Relaxed crystal structures

HgSO4 (Pmn21), relaxed in r2SCAN+D4:
{"group": "Pmn2_1", "cell": {"a": 6.62, "b": 4.763, "c": 4.819}, "sites": [["Hg", "2a", 0, 0.1783, 0], ["S", "2a", 0, 0.6763, 0.4891], ["O", "2a", 0, 0.3706, 0.4373], ["O", "2a", 0, 0.7156, 0.7923], ["O", "4b", 0.1772, 0.8126, 0.3554]]}

YSF (P63/mmc), relaxed in r2SCAN+D4:
{"group": "P6_3/mmc", "cell": {"a": 4.033, "c": 16.719}, "sites": [["Y", "2a", 0, 0, 0], ["Y", "2c", "1/3", "2/3", 0.25], ["S", "4f", "1/3", "2/3", 0.0861], ["F", "2b", 0, 0, 0.25], ["F", "2d", "1/3", "2/3", 0.75]]}

Tm2CdS4 (Fd-3m), relaxed in r2SCAN+D4:
{"group": "Fd-3m", "origin": 2, "cell": {"a": 11.076}, "sites": [["Tm", "16c", 0, 0, 0], ["Cd", "8b", 0.375, 0.375, 0.375], ["S", "32e", 0.2423, 0.2423, 0.2423]]}

YbS2 (Fddd), relaxed in r2SCAN+D4:
{"group": "Fddd", "origin": 2, "cell": {"a": 4.171, "b": 8.959, "c": 13.371}, "sites": [["Yb", "8a", 0.125, 0.125, 0.125], ["S", "16g", 0.125, 0.125, 0.4887]]}

Cu3PS4 (Pmn21), relaxed in r2SCAN+D4:
{"group": "Pmn2_1", "cell": {"a": 7.18, "b": 6.258, "c": 6.011}, "sites": [["Cu", "2a", 0, 0.1505, 0], ["Cu", "4b", 0.2469, 0.325, 0.492], ["P", "2a", 0, 0.8256, 0.5031], ["S", "2a", 0, 0.1359, 0.6235], ["S", "2a", 0, 0.8206, 0.1583], ["S", "4b", 0.2379, 0.6679, 0.6184]]}

Cu2CdGeS4 (Pmn21), relaxed in r2SCAN+D4:
{"group": "Pmn2_1", "cell": {"a": 7.664, "b": 6.505, "c": 6.267}, "sites": [["Cu", "4b", 0.249, 0.1724, 0], ["Cd", "2a", 0, 0.3421, 0.4978], ["Ge", "2a", 0, 0.6773, 0.9951], ["S", "2a", 0, 0.3441, 0.9019], ["S", "2a", 0, 0.7047, 0.3524], ["S", "4b", 0.2309, 0.8453, 0.8622]]}

Dy4Te3S4 (C2/m), relaxed in r2SCAN+D4:
{"group": "C2/m", "cell": {"a": 6.699, "b": 13.806, "c": 6.687, "beta": 103.1}, "sites": [["Dy", "8j", 0.2397, 0.3392, 0.7443], ["Te", "2a", 0, 0, 0], ["Te", "4i", 0.3672, 0, 0.6348], ["S", "4g", 0, 0.282, 0], ["S", "4h", 0, 0.2121, 0.5]]}
